Relaxed structures from a DFT study of Cu(hfac)2 adsorbed on Al-terminated θ-CuAl2(001) precovered with 3.8 C2H5 per nm²

They can include metastable forms and reference structures, such as a clean host or a free molecule. Learned potentials proposed many of the starting structures, and made any amorphous part.

A slab (Al80C14Cu30H35), relaxed in rev-vdW-DF2 with the first 60 atoms held:
159
Lattice="13.5152 0 0 0 13.5152 0 0 0 25" pbc="T T F"
Al 2.275 0.068 6
Al 5.474 0.428 6
Al 13.447 2.275 6
Al 3.131 2.635 6
Al 7.681 2.771 6
Al 10.88 3.131 6
Al 5.338 4.978 6
Al 8.537 5.338 6
Al 13.087 5.474 6
Al 2.771 5.834 6
Al 10.744 7.681 6
Al 0.428 8.041 6
Al 4.978 8.177 6
Al 8.177 8.537 6
Al 2.635 10.384 6
Al 5.834 10.744 6
Al 10.384 10.88 6
Al 0.068 11.24 6
Al 8.041 13.087 6
Al 11.24 13.447 6
Cu 0 0 7.218
Cu 9.461 1.352 7.218
Cu 5.406 2.703 7.218
Cu 1.352 4.055 7.218
Cu 10.812 5.406 7.218
Cu 6.758 6.758 7.218
Cu 2.703 8.109 7.218
Cu 12.164 9.461 7.218
Cu 8.109 10.812 7.218
Cu 4.055 12.164 7.218
Al 3.987 0.924 8.435
Al 7.186 1.284 8.435
Al 11.736 1.419 8.435
Al 1.419 1.779 8.435
Al 9.393 3.627 8.435
Al 12.591 3.987 8.435
Al 3.627 4.122 8.435
Al 6.826 4.482 8.435
Al 1.284 6.33 8.435
Al 4.482 6.69 8.435
Al 9.033 6.826 8.435
Al 12.232 7.186 8.435
Al 6.69 9.033 8.435
Al 9.889 9.393 8.435
Al 0.924 9.529 8.435
Al 4.122 9.889 8.435
Al 12.096 11.736 8.435
Al 1.779 12.096 8.435
Al 6.33 12.232 8.435
Al 9.529 12.591 8.435
Cu 0 0 9.653
Cu 9.461 1.352 9.653
Cu 5.406 2.703 9.653
Cu 1.352 4.055 9.653
Cu 10.812 5.406 9.653
Cu 6.758 6.758 9.653
Cu 2.703 8.109 9.653
Cu 12.164 9.461 9.653
Cu 8.109 10.812 9.653
Cu 4.055 12.164 9.653
Al 2.288 0.089 10.825
Al 5.507 0.406 10.79
Al 13.387 2.301 10.764
Al 7.708 2.797 10.818
Al 5.358 4.952 10.827
Al 2.823 5.798 10.756
Al 10.734 7.66 10.804
Al 4.997 8.192 10.827
Al 8.206 8.511 10.78
Al 2.567 10.387 10.771
Al 8.046 13.071 10.817
Al 11.243 13.415 10.815
Al 3.15 2.668 10.891
Al 10.835 3.157 10.888
Al 8.573 5.363 10.895
Al 13.06 5.433 10.895
Al 0.42 8.043 10.863
Al 5.857 10.777 10.889
Al 10.401 10.861 10.858
Al 0.011 11.226 10.874
Cu 9.467 1.353 12.123
Cu 5.399 2.704 12.146
Cu 1.345 4.027 12.13
Cu 6.776 6.722 12.139
Cu 2.7 8.111 12.109
Cu 8.11 10.817 12.143
Cu 4.071 12.144 12.136
Cu 13.505 13.467 12.13
Cu 10.79 5.362 12.217
Cu 12.177 9.468 12.174
Al 7.13 1.059 13.001
Al 11.85 1.604 12.982
Al 1.432 1.732 13.05
Al 7.022 4.367 13.02
Al 1.276 6.317 12.994
Al 4.406 6.46 12.999
Al 9.807 9.139 13.012
Al 4.169 9.835 13.042
Al 1.727 11.836 12.99
Al 9.708 12.538 13.018
Al 3.965 0.894 13.082
Al 12.247 7.17 13.066
Al 6.692 8.991 13.072
Al 9.62 3.47 13.542
Al 3.516 3.884 13.512
Al 0.866 9.223 13.542
Al 12.302 11.647 13.496
Al 6.251 11.997 13.521
Al 12.709 4.199 13.552
Al 8.928 6.538 13.554
C 9.762 3.038 15.513
C 3.473 3.741 15.52
C 13.058 4.514 15.52
C 1.047 8.86 15.523
C 12.379 11.683 15.512
C 6.263 11.79 15.527
H 10.466 2.195 15.61
H 0.395 5.212 15.599
C 8.797 6.532 15.567
H 7.941 1.824 15.658
H 1.175 7.773 15.669
H 3.18 9.323 15.727
H 12.54 0.33 15.798
H 0.639 2.64 15.847
H 2.955 2.819 15.832
H 5.417 4.708 15.836
H 6.728 7.212 15.803
H 7.916 8.535 15.767
H 5.779 10.842 15.819
H 8.315 11.064 15.792
H 10.867 13.246 15.814
H 5.469 2.934 15.878
H 2.845 4.584 15.864
H 8.599 5.515 15.938
H 9.803 6.808 15.935
H 11.743 10.847 15.857
H 13.402 11.461 15.852
H 5.619 12.601 15.915
H 8.165 12.83 15.861
H 10.227 3.891 16.036
H 12.192 5.05 15.95
H 0.092 9.121 16.01
C 7.746 7.5 16.117
H 2.117 10.703 16.061
C 7.664 11.886 16.138
C 11.902 13.004 16.117
C 8.432 2.671 16.172
H 7.719 3.51 16.153
C 4.86 3.808 16.159
C 2.21 9.61 16.177
C 13.355 3.241 16.318
H 12.469 2.596 16.395
H 8.56 2.372 17.227
H 7.748 7.537 17.22
H 7.644 11.845 17.241
H 11.918 12.989 17.221
H 0.177 3.465 17.344
H 4.816 3.837 17.261
H 2.289 9.401 17.257

A slab (Al80C14Cu30H35), relaxed in rev-vdW-DF2 with the first 60 atoms held:
159
Lattice="13.5152 0 0 0 13.5152 0 0 0 25" pbc="T T F"
Al 2.275 0.068 6
Al 5.474 0.428 6
Al 13.447 2.275 6
Al 3.131 2.635 6
Al 7.681 2.771 6
Al 10.88 3.131 6
Al 5.338 4.978 6
Al 8.537 5.338 6
Al 13.087 5.474 6
Al 2.771 5.834 6
Al 10.744 7.681 6
Al 0.428 8.041 6
Al 4.978 8.177 6
Al 8.177 8.537 6
Al 2.635 10.384 6
Al 5.834 10.744 6
Al 10.384 10.88 6
Al 0.068 11.24 6
Al 8.041 13.087 6
Al 11.24 13.447 6
Cu 0 0 7.218
Cu 9.461 1.352 7.218
Cu 5.406 2.703 7.218
Cu 1.352 4.055 7.218
Cu 10.812 5.406 7.218
Cu 6.758 6.758 7.218
Cu 2.703 8.109 7.218
Cu 12.164 9.461 7.218
Cu 8.109 10.812 7.218
Cu 4.055 12.164 7.218
Al 3.987 0.924 8.435
Al 7.186 1.284 8.435
Al 11.736 1.419 8.435
Al 1.419 1.779 8.435
Al 9.393 3.627 8.435
Al 12.591 3.987 8.435
Al 3.627 4.122 8.435
Al 6.826 4.482 8.435
Al 1.284 6.33 8.435
Al 4.482 6.69 8.435
Al 9.033 6.826 8.435
Al 12.232 7.186 8.435
Al 6.69 9.033 8.435
Al 9.889 9.393 8.435
Al 0.924 9.529 8.435
Al 4.122 9.889 8.435
Al 12.096 11.736 8.435
Al 1.779 12.096 8.435
Al 6.33 12.232 8.435
Al 9.529 12.591 8.435
Cu 0 0 9.653
Cu 9.461 1.352 9.653
Cu 5.406 2.703 9.653
Cu 1.352 4.055 9.653
Cu 10.812 5.406 9.653
Cu 6.758 6.758 9.653
Cu 2.703 8.109 9.653
Cu 12.164 9.461 9.653
Cu 8.109 10.812 9.653
Cu 4.055 12.164 9.653
Al 2.304 0.101 10.819
Al 13.452 2.292 10.824
Al 7.687 2.821 10.799
Al 10.91 3.128 10.803
Al 5.311 4.965 10.794
Al 2.783 5.817 10.791
Al 10.694 7.684 10.761
Al 4.948 8.161 10.848
Al 8.157 8.521 10.833
Al 5.802 10.689 10.755
Al 10.378 10.895 10.836
Al 0.102 11.21 10.793
Al 11.226 13.438 10.826
Al 5.444 0.422 10.876
Al 3.147 2.667 10.879
Al 8.55 5.396 10.908
Al 13.075 5.445 10.882
Al 0.432 8.051 10.869
Al 2.657 10.355 10.869
Al 8.049 13.071 10.864
Cu 0.003 0 12.112
Cu 9.473 1.312 12.137
Cu 1.356 4.044 12.142
Cu 12.169 9.477 12.112
Cu 8.133 10.792 12.122
Cu 4.018 12.144 12.13
Cu 5.351 2.675 12.173
Cu 10.8 5.383 12.165
Cu 6.755 6.768 12.153
Cu 2.692 8.146 12.179
Al 7.17 1.21 13.035
Al 11.809 1.612 13.021
Al 1.591 1.693 13.017
Al 1.246 6.333 13.042
Al 4.402 6.465 12.999
Al 12.216 7.189 13.028
Al 6.469 9.111 13.006
Al 9.827 9.161 13.001
Al 11.938 11.8 13.015
Al 1.662 11.878 12.998
Al 6.313 12.185 13.024
Al 9.326 3.6 13.069
Al 6.806 4.457 13.079
Al 4.188 0.785 13.518
Al 3.516 3.864 13.521
Al 12.687 4.196 13.511
Al 8.937 6.595 13.529
Al 0.775 9.289 13.548
Al 3.862 9.991 13.516
Al 9.33 12.61 13.476
C 4.35 0.449 15.505
C 3.487 3.924 15.538
C 12.829 4.373 15.516
C 8.818 6.487 15.539
C 0.381 9.073 15.521
C 3.865 9.949 15.533
C 9.118 12.599 15.48
H 13.135 8.282 15.642
H 12.475 10.727 15.73
H 8.049 12.643 15.749
H 2.563 12.713 15.712
H 5.071 13.142 15.655
H 0.273 3.897 15.794
H 2.735 4.696 15.789
H 5.209 5.255 15.815
H 12.928 5.438 15.787
H 7.86 6.967 15.812
H 3.478 7.81 15.837
H 5.202 8.225 15.762
H 4.621 10.698 15.836
H 9.48 11.604 15.803
H 10.97 0.164 15.93
H 9.524 1.192 15.907
H 3.103 2.977 15.948
H 5.611 3.529 15.931
H 8.731 5.432 15.851
H 2.903 10.305 15.934
H 4.799 1.337 15.98
H 10.696 4.145 15.983
H 10.952 6.719 15.992
H 10.042 8.242 16.018
H 1.29 8.693 16.019
H 2.276 0.909 16.07
H 11.626 2.641 16.096
C 4.218 8.58 16.12
H 0.634 11.177 16.104
C 3.016 0.096 16.169
C 9.897 0.193 16.189
C 4.835 4.278 16.171
C 13.411 10.361 16.191
C 11.673 3.726 16.282
C 9.981 7.168 16.266
H 4.263 8.596 17.222
H 3.129 13.399 17.246
H 9.829 0.117 17.288
H 4.777 4.34 17.271
H 13.204 10.22 17.266
H 11.763 3.868 17.372
H 9.891 7.091 17.363

A slab (Al80C14Cu30H35), relaxed in rev-vdW-DF2 with the first 60 atoms held:
159
Lattice="13.5152 0 0 0 13.5152 0 0 0 25" pbc="T T F"
Al 2.275 0.068 6
Al 5.474 0.428 6
Al 13.447 2.275 6
Al 3.131 2.635 6
Al 7.681 2.771 6
Al 10.88 3.131 6
Al 5.338 4.978 6
Al 8.537 5.338 6
Al 13.087 5.474 6
Al 2.771 5.834 6
Al 10.744 7.681 6
Al 0.428 8.041 6
Al 4.978 8.177 6
Al 8.177 8.537 6
Al 2.635 10.384 6
Al 5.834 10.744 6
Al 10.384 10.88 6
Al 0.068 11.24 6
Al 8.041 13.087 6
Al 11.24 13.447 6
Cu 0 0 7.218
Cu 9.461 1.352 7.218
Cu 5.406 2.703 7.218
Cu 1.352 4.055 7.218
Cu 10.812 5.406 7.218
Cu 6.758 6.758 7.218
Cu 2.703 8.109 7.218
Cu 12.164 9.461 7.218
Cu 8.109 10.812 7.218
Cu 4.055 12.164 7.218
Al 3.987 0.924 8.435
Al 7.186 1.284 8.435
Al 11.736 1.419 8.435
Al 1.419 1.779 8.435
Al 9.393 3.627 8.435
Al 12.591 3.987 8.435
Al 3.627 4.122 8.435
Al 6.826 4.482 8.435
Al 1.284 6.33 8.435
Al 4.482 6.69 8.435
Al 9.033 6.826 8.435
Al 12.232 7.186 8.435
Al 6.69 9.033 8.435
Al 9.889 9.393 8.435
Al 0.924 9.529 8.435
Al 4.122 9.889 8.435
Al 12.096 11.736 8.435
Al 1.779 12.096 8.435
Al 6.33 12.232 8.435
Al 9.529 12.591 8.435
Cu 0 0 9.653
Cu 9.461 1.352 9.653
Cu 5.406 2.703 9.653
Cu 1.352 4.055 9.653
Cu 10.812 5.406 9.653
Cu 6.758 6.758 9.653
Cu 2.703 8.109 9.653
Cu 12.164 9.461 9.653
Cu 8.109 10.812 9.653
Cu 4.055 12.164 9.653
Al 2.29 0.092 10.828
Al 5.511 0.403 10.78
Al 13.392 2.3 10.775
Al 7.712 2.799 10.823
Al 5.351 4.951 10.818
Al 2.817 5.8 10.753
Al 10.733 7.66 10.802
Al 4.996 8.197 10.823
Al 8.206 8.513 10.779
Al 2.566 10.387 10.769
Al 8.05 13.069 10.812
Al 11.246 13.417 10.817
Al 3.153 2.673 10.896
Al 10.838 3.156 10.888
Al 8.57 5.365 10.894
Al 13.061 5.428 10.901
Al 0.419 8.04 10.863
Al 5.857 10.779 10.888
Al 10.402 10.864 10.857
Al 0.01 11.228 10.874
Cu 9.466 1.349 12.121
Cu 5.411 2.694 12.133
Cu 1.356 4.028 12.149
Cu 6.77 6.73 12.134
Cu 2.697 8.111 12.108
Cu 8.11 10.818 12.144
Cu 4.07 12.142 12.135
Cu 13.508 13.471 12.134
Cu 10.783 5.363 12.218
Cu 12.178 9.469 12.175
Al 7.129 1.04 12.992
Al 11.844 1.602 12.991
Al 7.002 4.382 13.012
Al 1.281 6.316 13.005
Al 4.399 6.456 12.984
Al 9.808 9.141 13.01
Al 4.165 9.835 13.042
Al 1.726 11.831 12.989
Al 9.71 12.536 13.019
Al 3.983 0.89 13.08
Al 1.449 1.729 13.056
Al 12.248 7.17 13.063
Al 6.689 8.994 13.07
Al 9.603 3.464 13.534
Al 3.566 3.869 13.53
Al 12.694 4.199 13.55
Al 0.865 9.219 13.546
Al 12.303 11.649 13.498
Al 6.245 11.987 13.527
Al 8.92 6.54 13.551
C 9.624 3.039 15.514
C 3.654 3.676 15.537
C 12.96 4.533 15.526
C 1.046 8.849 15.526
C 12.385 11.681 15.514
C 6.256 11.782 15.533
H 7.782 1.85 15.607
H 0.246 5.284 15.641
C 8.779 6.549 15.564
H 10.291 2.171 15.652
H 1.154 7.76 15.672
H 7.856 8.536 15.744
H 3.187 9.272 15.724
H 12.547 0.326 15.805
H 4.651 3.246 15.75
H 6.695 7.189 15.784
H 5.784 10.828 15.825
H 8.317 11.083 15.802
H 10.874 13.243 15.82
H 0.648 2.739 15.908
H 2.919 2.923 15.866
H 12.044 5.012 15.917
H 8.598 5.532 15.942
H 9.777 6.848 15.935
H 11.75 10.843 15.859
H 13.409 11.458 15.852
H 5.601 12.584 15.92
H 8.145 12.847 15.868
H 7.541 3.562 15.993
H 4.224 5.734 16.039
H 0.097 9.128 16.016
C 8.248 2.722 16.104
H 10.091 3.877 16.056
H 2.479 5.438 16.11
C 7.705 7.5 16.102
H 2.15 10.672 16.065
C 7.655 11.896 16.146
C 11.909 13.001 16.123
C 2.224 9.577 16.178
C 13.299 3.279 16.334
C 3.463 4.982 16.312
H 12.456 2.572 16.354
H 8.304 2.481 17.18
H 7.701 7.545 17.204
H 7.634 11.856 17.248
H 11.925 12.982 17.226
H 2.304 9.363 17.258
H 0.04 3.515 17.381
H 3.531 4.831 17.403

A slab (Al80C14Cu30H35), relaxed in rev-vdW-DF2 with the first 60 atoms held:
159
Lattice="13.5152 0 0 0 13.5152 0 0 0 25" pbc="T T F"
Al 2.275 0.068 6
Al 5.474 0.428 6
Al 13.447 2.275 6
Al 3.131 2.635 6
Al 7.681 2.771 6
Al 10.88 3.131 6
Al 5.338 4.978 6
Al 8.537 5.338 6
Al 13.087 5.474 6
Al 2.771 5.834 6
Al 10.744 7.681 6
Al 0.428 8.041 6
Al 4.978 8.177 6
Al 8.177 8.537 6
Al 2.635 10.384 6
Al 5.834 10.744 6
Al 10.384 10.88 6
Al 0.068 11.24 6
Al 8.041 13.087 6
Al 11.24 13.447 6
Cu 0 0 7.218
Cu 9.461 1.352 7.218
Cu 5.406 2.703 7.218
Cu 1.352 4.055 7.218
Cu 10.812 5.406 7.218
Cu 6.758 6.758 7.218
Cu 2.703 8.109 7.218
Cu 12.164 9.461 7.218
Cu 8.109 10.812 7.218
Cu 4.055 12.164 7.218
Al 3.987 0.924 8.435
Al 7.186 1.284 8.435
Al 11.736 1.419 8.435
Al 1.419 1.779 8.435
Al 9.393 3.627 8.435
Al 12.591 3.987 8.435
Al 3.627 4.122 8.435
Al 6.826 4.482 8.435
Al 1.284 6.33 8.435
Al 4.482 6.69 8.435
Al 9.033 6.826 8.435
Al 12.232 7.186 8.435
Al 6.69 9.033 8.435
Al 9.889 9.393 8.435
Al 0.924 9.529 8.435
Al 4.122 9.889 8.435
Al 12.096 11.736 8.435
Al 1.779 12.096 8.435
Al 6.33 12.232 8.435
Al 9.529 12.591 8.435
Cu 0 0 9.653
Cu 9.461 1.352 9.653
Cu 5.406 2.703 9.653
Cu 1.352 4.055 9.653
Cu 10.812 5.406 9.653
Cu 6.758 6.758 9.653
Cu 2.703 8.109 9.653
Cu 12.164 9.461 9.653
Cu 8.109 10.812 9.653
Cu 4.055 12.164 9.653
Al 2.303 0.101 10.813
Al 13.454 2.287 10.823
Al 7.688 2.829 10.793
Al 10.915 3.127 10.791
Al 5.318 4.967 10.799
Al 2.79 5.814 10.789
Al 10.693 7.684 10.768
Al 8.157 8.529 10.836
Al 5.803 10.694 10.759
Al 10.377 10.888 10.829
Al 0.103 11.209 10.797
Al 11.221 13.434 10.829
Al 5.441 0.424 10.876
Al 3.145 2.669 10.884
Al 8.552 5.402 10.908
Al 13.081 5.445 10.876
Al 0.435 8.053 10.87
Al 4.954 8.163 10.854
Al 2.659 10.357 10.873
Al 8.047 13.073 10.861
Cu 9.468 1.32 12.128
Cu 1.348 4.036 12.149
Cu 10.81 5.382 12.143
Cu 12.169 9.471 12.11
Cu 8.14 10.804 12.127
Cu 4.02 12.149 12.13
Cu 13.508 13.513 12.116
Cu 5.349 2.684 12.175
Cu 6.771 6.776 12.169
Cu 2.699 8.147 12.18
Al 7.165 1.215 13.022
Al 11.803 1.627 13.013
Al 1.594 1.682 13.018
Al 1.258 6.33 13.039
Al 4.407 6.459 13.003
Al 12.231 7.181 13.021
Al 6.477 9.12 13.015
Al 9.826 9.177 13.018
Al 11.92 11.787 13.013
Al 1.665 11.891 13
Al 6.315 12.185 13.033
Al 9.336 3.602 13.06
Al 6.816 4.462 13.085
Al 4.191 0.788 13.523
Al 3.507 3.865 13.529
Al 12.671 4.217 13.518
Al 8.991 6.588 13.522
Al 0.781 9.3 13.541
Al 3.865 9.999 13.518
Al 9.331 12.653 13.485
C 4.38 0.449 15.508
C 3.45 3.903 15.545
C 12.769 4.393 15.526
C 9.019 6.393 15.527
C 0.372 9.088 15.513
C 3.836 9.966 15.534
C 9.131 12.716 15.491
H 13.11 8.311 15.625
H 5.113 13.149 15.649
H 12.492 10.766 15.718
H 2.602 12.703 15.72
H 2.659 4.636 15.794
H 13.507 5.173 15.783
H 8.96 5.329 15.813
H 10.024 6.742 15.831
H 3.401 7.837 15.839
H 5.132 8.219 15.777
H 4.602 10.701 15.846
H 7.97 10.887 15.817
H 8.311 13.4 15.768
H 0.569 2.682 15.914
H 3.105 2.936 15.941
H 11.788 4.774 15.864
H 5.1 5.308 15.858
H 7.961 8.266 15.95
H 2.876 10.342 15.92
H 9.724 10.634 15.858
H 10.063 13.18 15.863
H 4.826 1.342 15.98
H 12.358 2.303 16.049
H 5.585 3.604 15.958
H 6.93 6.824 15.996
H 1.269 8.691 16.018
H 2.313 0.892 16.106
C 4.153 8.591 16.127
H 0.656 11.188 16.099
C 8.923 11.343 16.136
C 3.057 0.081 16.184
C 13.111 3.085 16.245
C 4.771 4.311 16.199
C 7.935 7.201 16.241
C 13.42 10.384 16.182
H 4.192 8.609 17.23
H 8.909 11.396 17.238
H 13.171 3.215 17.338
H 4.698 4.356 17.299
H 8.038 7.164 17.339
H 13.206 10.246 17.255
H 3.184 13.37 17.256

A slab (Al80C24Cu31F12H37O4), relaxed in rev-vdW-DF2 with the first 60 atoms held:
188
Lattice="13.5152 0 0 0 13.5152 0 0 0 25" pbc="T T F"
Al 2.275 0.068 6
Al 5.474 0.428 6
Al 13.447 2.275 6
Al 3.131 2.635 6
Al 7.681 2.771 6
Al 10.88 3.131 6
Al 5.338 4.978 6
Al 8.537 5.338 6
Al 13.087 5.474 6
Al 2.771 5.834 6
Al 10.744 7.681 6
Al 0.428 8.041 6
Al 4.978 8.177 6
Al 8.177 8.537 6
Al 2.635 10.384 6
Al 5.834 10.744 6
Al 10.384 10.88 6
Al 0.068 11.24 6
Al 8.041 13.087 6
Al 11.24 13.447 6
Cu 0 0 7.218
Cu 9.461 1.352 7.218
Cu 5.406 2.703 7.218
Cu 1.352 4.055 7.218
Cu 10.812 5.406 7.218
Cu 6.758 6.758 7.218
Cu 2.703 8.109 7.218
Cu 12.164 9.461 7.218
Cu 8.109 10.812 7.218
Cu 4.055 12.164 7.218
Al 3.987 0.924 8.435
Al 7.186 1.284 8.435
Al 11.736 1.419 8.435
Al 1.419 1.779 8.435
Al 9.393 3.627 8.435
Al 12.591 3.987 8.435
Al 3.627 4.122 8.435
Al 6.826 4.482 8.435
Al 1.284 6.33 8.435
Al 4.482 6.69 8.435
Al 9.033 6.826 8.435
Al 12.232 7.186 8.435
Al 6.69 9.033 8.435
Al 9.889 9.393 8.435
Al 0.924 9.529 8.435
Al 4.122 9.889 8.435
Al 12.096 11.736 8.435
Al 1.779 12.096 8.435
Al 6.33 12.232 8.435
Al 9.529 12.591 8.435
Cu 0 0 9.653
Cu 9.461 1.352 9.653
Cu 5.406 2.703 9.653
Cu 1.352 4.055 9.653
Cu 10.812 5.406 9.653
Cu 6.758 6.758 9.653
Cu 2.703 8.109 9.653
Cu 12.164 9.461 9.653
Cu 8.109 10.812 9.653
Cu 4.055 12.164 9.653
Al 10.993 3.11 10.725
Al 8.26 8.5 10.745
Al 2.578 10.425 10.713
Al 5.484 0.404 10.765
Al 3.091 2.597 10.8
Al 7.698 2.855 10.838
Al 5.309 4.982 10.801
Al 2.744 5.837 10.846
Al 5.832 10.748 10.839
Al 8.027 13.069 10.751
Al 2.244 0.023 10.905
Al 0.029 2.252 10.922
Al 13.096 5.483 10.911
Al 10.87 7.679 10.94
Al 0.421 8.027 10.871
Al 4.965 8.146 10.877
Al 10.396 10.925 10.864
Al 13.513 11.288 10.866
Al 11.255 13.423 10.887
Al 8.543 5.39 10.958
Cu 9.458 1.323 12.043
Cu 5.423 2.695 12.085
Cu 10.838 5.464 12.129
Cu 2.711 8.047 12.132
Cu 8.091 10.844 12.097
Cu 4.082 12.181 12.097
Cu 1.306 4.118 12.201
Cu 6.696 6.686 12.157
Cu 12.185 9.515 12.215
Cu 0.041 13.512 12.237
Al 7.095 1.054 12.86
Al 1.139 9.781 12.905
Al 3.849 1.007 12.966
Al 11.754 1.588 13.003
Al 9.466 3.523 13.022
Al 3.653 4.229 13.036
Al 6.668 9.041 13.01
Al 9.773 9.314 12.99
Al 4.14 9.902 13.014
Al 9.265 12.687 13.234
Al 12.571 4.068 13.379
Al 6.374 4.533 13.417
Al 1.278 1.891 13.475
Al 1.584 6.258 13.488
Al 4.53 6.903 13.522
Al 8.725 6.949 13.473
Al 6.239 11.971 13.465
Al 12.791 11.616 13.645
Al 2.072 12.32 13.62
Al 11.848 7.556 13.845
O 0.07 6.997 14.273
Cu 10.424 5.468 14.477
O 8.829 3.761 14.669
F 7.277 1.51 14.949
O 12.16 4.55 15.103
C 7.483 3.934 15.151
H 10.377 10.018 15.224
C 9.764 12.794 15.168
H 11.378 0.753 15.322
H 9.756 1.478 15.331
O 8.727 6.609 15.269
F 1.998 8.715 15.346
H 10.434 11.968 15.44
C 1.095 2.172 15.452
C 0.88 6.606 15.462
C 4.84 7.118 15.494
C 6.195 12.017 15.476
H 0.271 2.874 15.624
H 5.917 7.319 15.614
H 0.446 10.939 15.633
C 12.916 11.286 15.632
C 2.541 12.579 15.578
H 3.352 13.328 15.574
C 10.333 0.606 15.665
H 2.701 3.635 15.686
C 11.235 8.059 15.704
H 8.812 12.574 15.682
C 7.049 2.624 15.793
H 9.183 8.825 15.773
H 12.334 10.371 15.797
H 3.644 10.677 15.834
H 5.179 12.335 15.752
H 6.85 12.846 15.781
H 0.762 1.224 15.901
H 4.973 4.978 15.931
H 4.325 8.01 15.877
C 10.212 9.166 15.916
H 7.611 10.423 15.95
H 5.919 9.902 15.987
H 3.19 1.974 16.07
F 5.735 2.593 16.09
C 2.356 2.689 16.139
H 12.202 8.392 16.095
H 1.699 13.069 16.085
H 3.372 5.646 16.175
C 1.412 7.819 16.198
C 6.592 10.744 16.217
C 12.776 4.835 16.277
C 7.422 4.896 16.282
C 4.44 5.871 16.285
C 8.035 6.085 16.297
H 10.975 7.183 16.32
C 0.269 5.712 16.44
C 2.975 11.356 16.392
H 13.05 13.266 16.612
H 2.114 10.759 16.718
H 10.382 0.653 16.765
C 12.719 12.237 16.813
F 7.728 2.296 16.909
F 0.487 8.556 16.896
H 10.271 9.602 16.931
F 2.326 7.471 17.129
H 11.668 12.292 17.125
H 2.187 2.897 17.211
H 6.887 4.603 17.183
F 12.022 2.81 17.295
F 7.513 8.164 17.344
H 6.576 10.878 17.313
H 3.521 11.656 17.303
C 12.103 4.16 17.446
H 4.651 5.974 17.363
H 0.659 5.801 17.455
F 10.812 4.599 17.563
C 8.028 6.923 17.562
H 13.291 11.878 17.686
F 9.281 7.105 18.055
F 7.289 6.358 18.544
F 12.723 4.4 18.621
